Relaxed surfaces of YTcRu (Cmcm)

Miller indices refer to the conventional cell with roughly a = 5.5 Å, b = 8.9 Å, c = 8.7 Å. A slab's termination, or an adsorbate's site, needn't be the most stable one. Unless it was free, the lattice is the bulk crystal's, which may come from another functional.

A (110) slab (12 Ru, 12 Tc and 12 Y atoms), relaxed in r2SCAN:
36
Lattice="5.2421 0 0 0 8.6535 0 0 0 28.0538" pbc="T T F"
Y 4.858 4.72 7.624
Y 4.858 8.261 7.624
Ru 2.084 6.49 7.922
Ru 0.624 2.163 8.556
Tc 3.35 2.163 8.596
Tc 2.299 4.328 9.194
Tc 2.299 8.652 9.194
Ru 3.672 6.49 10.021
Tc 0.824 6.49 10.092
Y 4.973 0.564 10.845
Y 4.973 3.763 10.845
Ru 2.292 2.163 10.945
Y 2.454 4.886 12.428
Ru 5.091 6.49 12.423
Y 2.454 8.094 12.428
Tc 1.294 2.163 13.224
Ru 3.814 2.163 13.242
Tc 0 0 14.027
Tc 0 4.327 14.027
Ru 1.428 6.49 14.811
Tc 3.948 6.49 14.83
Y 2.788 0.559 15.626
Ru 0.151 2.163 15.631
Y 2.788 3.768 15.626
Ru 2.95 6.49 17.109
Y 0.269 4.891 17.209
Y 0.269 8.09 17.209
Ru 1.57 2.163 18.033
Tc 4.418 2.163 17.961
Tc 2.943 0.001 18.859
Tc 2.943 4.326 18.859
Tc 1.892 6.49 19.458
Ru 4.618 6.49 19.498
Ru 3.159 2.163 20.132
Y 0.384 0.393 20.43
Y 0.384 3.934 20.43

A (001) slab (16 Ru, 16 Tc and 16 Y atoms), relaxed in r2SCAN:
48
Lattice="5.631 0 0 0 8.8437 0 0 0 32.607" pbc="T T F"
Tc 0 8.698 8.109
Y 2.815 1.475 8.177
Y 0 5.485 8.227
Tc 0 1.52 9.693
Ru 1.504 7.84 9.731
Ru 4.127 7.84 9.731
Ru 1.403 3.561 9.82
Ru 4.228 3.561 9.82
Tc 2.815 5.663 9.837
Y 2.815 1.396 11.391
Y 0 5.796 11.422
Tc 0 8.733 11.937
Tc 2.815 4.354 12.091
Y 0 2.83 12.532
Y 2.815 7.279 12.539
Ru 1.427 0.71 14.13
Ru 4.204 0.71 14.13
Tc 2.815 2.804 14.134
Tc 0 7.277 14.11
Ru 1.371 5.143 14.175
Ru 4.26 5.143 14.175
Y 2.815 7.349 15.741
Y 0 2.913 15.75
Tc 2.815 4.428 16.283
Tc 0 8.838 16.324
Y 2.815 1.509 16.857
Y 0 5.917 16.866
Ru 1.444 8.123 18.432
Ru 4.187 8.123 18.432
Tc 0 1.618 18.474
Ru 1.389 3.712 18.477
Ru 4.242 3.712 18.477
Tc 2.815 5.988 18.497
Y 2.815 1.592 20.075
Y 0 5.987 20.068
Tc 0 0.067 20.516
Tc 2.815 4.532 20.67
Y 0 3.026 21.216
Y 2.815 7.47 21.185
Ru 1.413 0.861 22.787
Ru 4.218 0.861 22.787
Tc 0 7.602 22.77
Tc 2.815 2.902 22.914
Ru 1.311 5.425 22.876
Ru 4.32 5.425 22.876
Y 0 2.947 24.43
Y 2.815 7.781 24.38
Tc 2.815 4.568 24.498

A (112) slab (16 Ru, 16 Tc and 16 Y atoms), relaxed in r2SCAN:
48
Lattice="5.2421 0 0 -0.8066 12.8502 0 0 0 27.8399" pbc="T T F"
Y 2.801 0.875 7.729
Tc 3.225 10.849 8.242
Ru 0.546 11.057 8.222
Y -0.385 8.103 8.29
Ru 2.296 4.115 8.784
Tc 0.212 0.126 9.291
Tc 2.218 6.567 9.298
Y -0.282 4.692 9.506
Ru 2.203 9.117 9.486
Tc 1.419 2.107 10.084
Ru 3.879 2.032 10.196
Y 2.042 12.076 10.658
Y -0.47 10.117 10.868
Tc 0.894 7.238 11.218
Ru 3.664 7.339 11.197
Y 2.471 4.5 11.629
Ru 0.146 0.279 11.872
Tc -0.016 2.926 12.292
Tc 2.267 9.313 12.313
Ru -0.147 5.583 12.767
Y 2.76 1.397 12.977
Ru 0.829 11.364 13.419
Tc 3.524 11.373 13.41
Y -0.234 8.538 13.798
Y 2.452 6.628 14.042
Ru 1.388 3.803 14.421
Tc 3.936 3.793 14.43
Y 0.264 0.919 14.863
Ru 2.365 9.583 15.073
Tc -0.05 5.854 15.527
Tc 2.234 12.24 15.548
Ru 2.879 2.037 15.968
Y -0.253 10.667 16.211
Ru 3.796 7.827 16.643
Tc 1.324 7.928 16.622
Y 2.688 5.049 16.972
Y 0.175 3.09 17.182
Ru 4.388 0.284 17.644
Tc 1.605 0.209 17.756
Y 2.5 10.474 18.334
Ru 0.015 6.049 18.354
Tc 2.812 2.19 18.549
Tc 0 8.599 18.542
Ru -0.079 11.052 19.056
Ru 1.672 4.11 19.618
Tc 4.235 4.317 19.598
Y 2.602 7.063 19.55
Y 0.224 1.441 20.111

A (010) slab (12 Ru, 12 Tc and 12 Y atoms), relaxed in r2SCAN:
36
Lattice="5.631 0 0 0 8.6535 0 0 0 27.1965" pbc="T T F"
Y 2.815 0.299 7.561
Y 2.815 4.028 7.561
Tc 0 2.163 7.92
Ru 1.374 6.49 8.516
Ru 4.257 6.49 8.516
Tc 0 4.347 8.995
Tc 0 8.633 8.995
Ru 1.547 2.163 9.88
Ru 4.084 2.163 9.88
Y 2.815 4.891 10.656
Y 2.815 8.089 10.656
Tc 0 6.49 10.796
Y 0 0.583 12.08
Tc 2.815 2.163 12.127
Y 0 3.743 12.08
Ru 1.386 6.49 12.838
Ru 4.245 6.49 12.838
Tc 2.815 0 13.598
Tc 2.815 4.327 13.598
Ru 1.386 2.163 14.359
Ru 4.245 2.163 14.359
Y 0 4.91 15.117
Tc 2.815 6.49 15.069
Y 0 8.07 15.117
Tc 0 2.163 16.4
Y 2.815 0.564 16.54
Y 2.815 3.763 16.54
Ru 1.547 6.49 17.317
Ru 4.084 6.49 17.317
Tc 0 0.02 18.201
Tc 0 4.306 18.201
Ru 1.374 2.163 18.681
Ru 4.257 2.163 18.681
Tc 0 6.49 19.277
Y 2.815 4.626 19.635
Y 2.815 8.355 19.635
